Relaxed structures: Au(111) on MoN-ended MoN(11−20) (δ-MoN structure)

The metal film is strained to fit the substrate, and the learned potential PET-MAD placed it. DFT then relaxed the substrate's upper half and the film's two nearest planes, with the rest of the film rigid.

The strained film alone (32 Au atoms), relaxed in r2SCAN+rVV10:
32
Lattice="0 5.6299 0 -9.9133 0 0 0 0 29.0019" pbc="T T F"
Au -8.415 0.089 16.101
Au -3.457 0.087 16.098
Au -5.934 1.49 16.115
Au -0.976 1.488 16.118
Au -8.415 2.895 16.121
Au -3.459 2.893 16.125
Au -5.935 4.304 16.084
Au -0.979 4.303 16.085
Au -6.816 0.104 18.58
Au -1.859 0.104 18.581
Au -9.292 1.513 18.599
Au -4.336 1.512 18.598
Au -6.813 2.923 18.582
Au -1.858 2.923 18.582
Au -9.295 4.33 18.584
Au -4.338 4.329 18.584
Au -5.208 0.135 21.019
Au -0.252 0.135 21.019
Au -7.687 1.542 21.019
Au -2.73 1.542 21.019
Au -5.208 2.95 21.019
Au -0.252 2.95 21.019
Au -7.687 4.357 21.019
Au -2.73 4.357 21.019
Au -8.513 0.135 23.386
Au -3.556 0.135 23.386
Au -6.035 1.542 23.386
Au -1.078 1.542 23.386
Au -8.513 2.95 23.386
Au -3.556 2.95 23.386
Au -6.035 4.357 23.386
Au -1.078 4.357 23.386

The substrate's slab alone (24 Mo and 24 N atoms), relaxed in r2SCAN+rVV10:
48
Lattice="0 5.6299 0 -9.9133 0 0 0 0 29.0019" pbc="T T F"
N -7.59 1.477 5.5
N -2.324 4.293 5.5
Mo -7.416 0.028 6.699
Mo -2.439 0.037 6.731
N -3.948 1.352 6.703
Mo -2.496 2.845 6.699
Mo -7.475 2.851 6.731
N -5.965 4.165 6.704
N -0.991 1.43 6.777
N -8.922 4.245 6.776
Mo -9.874 0.001 8.04
Mo -4.79 2.734 7.994
Mo -0.04 2.817 8.04
Mo -5.123 5.549 7.994
N -6.64 1.51 8.051
N -3.273 4.325 8.051
Mo -2.546 2.806 9.38
Mo -7.367 5.621 9.38
N -9.088 1.361 9.497
N -4.131 1.361 9.498
N -5.782 4.176 9.498
N -0.826 4.176 9.497
Mo -7.503 2.806 9.615
Mo -2.41 5.621 9.615
Mo -4.99 0.022 10.923
Mo -0.093 0.042 10.879
N -6.615 1.375 10.907
N -1.662 1.542 10.905
Mo -4.923 2.837 10.923
Mo -9.82 2.857 10.879
N -3.298 4.19 10.907
N -8.251 4.356 10.905
Mo -2.44 0.017 12.328
N -9.064 1.332 12.337
N -4.076 1.37 12.326
Mo -7.473 2.832 12.328
N -0.849 4.147 12.337
N -5.837 4.185 12.326
Mo -7.399 0.002 12.539
Mo -2.514 2.817 12.539
Mo -5.088 0.071 13.542
Mo -0.161 0.099 13.528
Mo -9.752 2.913 13.529
Mo -4.825 2.886 13.542
N -6.493 1.493 13.674
N -1.54 1.49 13.708
N -8.373 4.305 13.709
N -3.42 4.308 13.674

The strained film alone (32 Au atoms), relaxed in r2SCAN+rVV10:
32
Lattice="0 5.6299 0 -9.9133 0 0 0 0 29.0019" pbc="T T F"
Au -8.422 0.232 15.759
Au -3.466 0.232 15.759
Au -5.944 1.64 15.759
Au -0.987 1.64 15.759
Au -8.422 3.047 15.759
Au -3.466 3.047 15.759
Au -5.944 4.455 15.759
Au -0.987 4.455 15.759
Au -6.768 0.232 18.252
Au -1.811 0.232 18.252
Au -9.246 1.639 18.252
Au -4.29 1.639 18.252
Au -6.768 3.046 18.252
Au -1.811 3.046 18.252
Au -9.246 4.454 18.252
Au -4.29 4.454 18.252
Au -5.12 0.231 20.677
Au -0.164 0.231 20.677
Au -7.599 1.638 20.677
Au -2.642 1.638 20.677
Au -5.12 3.046 20.677
Au -0.164 3.046 20.677
Au -7.599 4.453 20.677
Au -2.642 4.453 20.677
Au -8.425 0.231 23.045
Au -3.468 0.231 23.045
Au -5.947 1.638 23.045
Au -0.99 1.638 23.045
Au -8.425 3.046 23.045
Au -3.468 3.046 23.045
Au -5.947 4.453 23.045
Au -0.99 4.453 23.045
